Relaxed surfaces of ZrHfO4 (C2/m)

Miller indices refer to the conventional cell with roughly a = 11.3 Å, b = 4.0 Å, c = 8.0 Å, beta = 110.7°. A slab's termination, or an adsorbate's site, needn't be the most stable one. Unless it was free, the lattice is the bulk crystal's, which may come from another functional.

A (001) slab (2 Hf, 8 O and 2 Zr atoms), relaxed in r2SCAN:
12
Lattice="4.0026 0 0 -2.0013 5.6761 0 0 0 21.1889" pbc="T T F"
O 0 2.024 7.549
O 2.001 4.34 8.292
Zr 0 3.736 8.478
O 2.001 0.208 8.952
Hf 0 0.683 9.014
O 0 2.604 10.088
O 0 0.22 11.101
Hf 0 2.141 12.174
O 2.001 2.616 12.237
Zr 2.001 4.764 12.711
O 0 4.16 12.897
O 0 0.8 13.64

A (001) slab with F added as an adsorbate (1 F, 4 Hf, 16 O and 4 Zr atoms, net moment 1 μB), relaxed in r2SCAN with the first 12 atoms held:
25
Lattice="2.0013 5.6761 0 -8.0052 0 0 0 0 21.1889" pbc="T T F"
O -4.003 2.024 6.299
O 0 2.024 6.299
O -6.004 4.34 7.042
O -2.001 4.34 7.042
Zr -4.003 3.736 7.228
Zr 0 3.736 7.228
O -6.004 0.208 7.702
O -2.001 0.208 7.702
Hf -4.003 0.683 7.764
Hf 0 0.683 7.764
O -4.003 2.604 8.838
O 0 2.604 8.838
O -0.009 0.215 9.832
O -3.997 0.235 10.054
Hf -4.015 2.215 10.836
Hf 0.016 2.147 10.915
O -6.006 2.628 10.896
O -1.996 2.651 10.948
Zr -6.015 4.776 11.468
O -4.044 4.153 11.636
O 0.042 4.124 11.67
Zr -1.991 4.565 11.86
O -3.999 0.884 12.348
O 0.01 0.82 12.373
F -2.032 4.118 13.716

A (001) slab (4 Hf, 16 O and 4 Zr atoms), relaxed in r2SCAN with the first 12 atoms held:
24
Lattice="2.0013 5.6761 0 -8.0052 0 0 0 0 21.1889" pbc="T T F"
O -4.003 2.024 6.299
O 0 2.024 6.299
O -6.004 4.34 7.042
O -2.001 4.34 7.042
Zr -4.003 3.736 7.228
Zr 0 3.736 7.228
O -6.004 0.208 7.702
O -2.001 0.208 7.702
Hf -4.003 0.683 7.764
Hf 0 0.683 7.764
O -4.003 2.604 8.838
O 0 2.604 8.838
O 0 0.221 9.85
O -4.002 0.221 9.851
Hf -4.002 2.141 10.925
Hf 0 2.142 10.923
O -6.004 2.618 10.983
O -2.001 2.617 10.985
Zr -6.003 4.766 11.46
Zr -2.002 4.765 11.46
O -4.002 4.161 11.646
O 0 4.161 11.645
O -4.004 0.802 12.39
O 0.002 0.801 12.388
